Relaxed structures: Zn0.375Cd0.625Se/Hg0.125Zn0.125Cd0.6875Mg0.0625Se on InP(001)

Each layer is strained to the substrate's lattice, and an alloy is one quasirandom cell.

Bulk Hg0.125Zn0.125Cd0.6875Mg0.0625Se, strained in its (001) plane (11 Cd, 2 Hg, 1 Mg, 16 Se and 2 Zn atoms), relaxed in r2SCAN+rVV10:
32
Lattice="8.3226 0 0 0 8.3226 0 0 0 12.5594" pbc="T T T"
Cd 0.028 4.19 0.755
Cd 4.128 4.195 0.762
Zn 0.03 8.297 0.77
Cd 4.134 8.295 0.775
Se 6.351 8.304 2.21
Se 6.238 4.165 2.319
Se 1.969 8.261 2.286
Se 2.079 4.211 2.397
Cd 2.067 2.043 3.873
Cd 6.25 2.042 3.879
Mg 2.078 6.263 3.889
Cd 6.257 6.268 3.893
Se 0.059 6.224 5.431
Se 4.113 6.248 5.423
Se 0.005 2.099 5.501
Se 4.149 2.076 5.49
Cd 0.029 4.194 7.098
Cd 4.113 4.191 7.089
Hg 0.046 8.296 7.079
Cd 4.123 8.295 7.071
Se 6.233 0.009 8.627
Se 6.239 4.148 8.647
Se 2.061 4.285 8.777
Se 2.097 8.216 8.759
Cd 2.048 2.079 10.228
Zn 2.052 6.267 10.242
Cd 6.283 2.065 10.253
Hg 6.279 6.253 10.269
Se 4.032 6.245 11.682
Se 4.159 2.083 11.783
Se 0.13 6.354 11.794
Se 0.012 1.969 11.898

A superlattice of the two layers (32 Cd, 2 Hg, 2 Mg, 48 Se and 12 Zn atoms), relaxed in r2SCAN:
96
Lattice="8.3226 0 0 0 8.3226 0 0 0 36.8737" pbc="T T T"
Cd 4.16 4.113 0.731
Cd 4.163 0.038 0.787
Zn 0.003 0.053 0.771
Cd 0 4.129 0.768
Se 1.962 0.121 2.249
Se 6.363 0.114 2.246
Se 2.091 4.044 2.365
Se 6.23 4.048 2.362
Cd 2.037 6.281 3.749
Zn 2.042 2.046 3.779
Zn 6.278 2.046 3.775
Cd 6.284 6.281 3.755
Se 4.161 1.95 5.087
Se 8.32 2.076 5.212
Se 4.159 6.341 5.28
Se 0.001 6.235 5.399
Zn -0.001 0.035 6.646
Zn 4.161 0.033 6.637
Cd 4.16 4.09 6.651
Zn 8.321 4.113 6.653
Se 2.082 0.014 7.98
Se 6.24 0.014 7.979
Se 1.96 4.155 8.111
Se 6.36 4.156 8.11
Cd 2.035 2.037 9.658
Cd 6.286 2.037 9.655
Cd 2.036 6.293 9.666
Cd 6.284 6.293 9.664
Se 4.162 2.094 11.184
Se 4.161 6.224 11.236
Se 8.321 1.955 11.312
Se 8.321 6.371 11.365
Cd 4.163 0.024 12.797
Zn 8.319 0.034 12.822
Cd 4.165 4.128 12.848
Cd 8.321 4.137 12.782
Se 1.974 0.108 14.276
Se 6.348 0.11 14.282
Se 2.054 4.058 14.424
Se 6.271 4.052 14.431
Zn 2.038 2.036 15.809
Zn 6.292 2.032 15.826
Cd 2.024 6.294 15.816
Cd 6.301 6.291 15.815
Se 4.159 2.034 17.098
Se 0.011 1.952 17.26
Se 4.164 6.258 17.32
Se 0 6.35 17.486
Cd 0.008 4.085 18.834
Cd 4.153 4.08 18.773
Zn 0.018 0.047 18.859
Cd 4.161 0.059 18.854
Se 6.356 0.052 20.319
Se 1.98 8.308 20.345
Se 6.221 4.119 20.399
Se 2.102 4.185 20.424
Mg 2.076 6.264 21.897
Cd 6.252 6.268 21.918
Cd 2.072 2.063 21.967
Cd 6.248 2.061 22.034
Se 0.064 6.226 23.462
Se 4.1 6.253 23.457
Se 0.024 2.105 23.611
Se 4.133 2.082 23.604
Cd 4.124 8.274 25.143
Cd 0.026 4.224 25.172
Cd 4.109 4.221 25.159
Hg 0.049 8.274 25.153
Se 6.232 0.002 26.707
Se 6.234 4.152 26.72
Se 2.102 8.216 26.841
Se 2.061 4.291 26.851
Cd 2.063 2.085 28.309
Cd 6.27 2.067 28.332
Zn 2.057 6.265 28.317
Hg 6.267 6.247 28.354
Se 4.024 6.226 29.773
Se 4.158 2.103 29.895
Se 0.131 6.347 29.853
Se 0.013 1.981 29.971
Cd 0.035 4.201 31.393
Zn 0.033 8.291 31.372
Cd 4.124 8.286 31.408
Cd 4.117 4.206 31.464
Se 6.362 8.255 32.809
Se 1.953 8.231 32.912
Se 6.264 4.205 32.982
Se 2.047 4.244 33.089
Cd 6.3 2.013 34.426
Cd 2.024 2.021 34.479
Mg 2.027 6.295 34.593
Cd 6.302 6.292 34.59
Se 4.178 2.051 35.977
Se 8.305 1.971 36.137
Se 4.114 6.259 36.066
Se 0.052 6.364 36.229
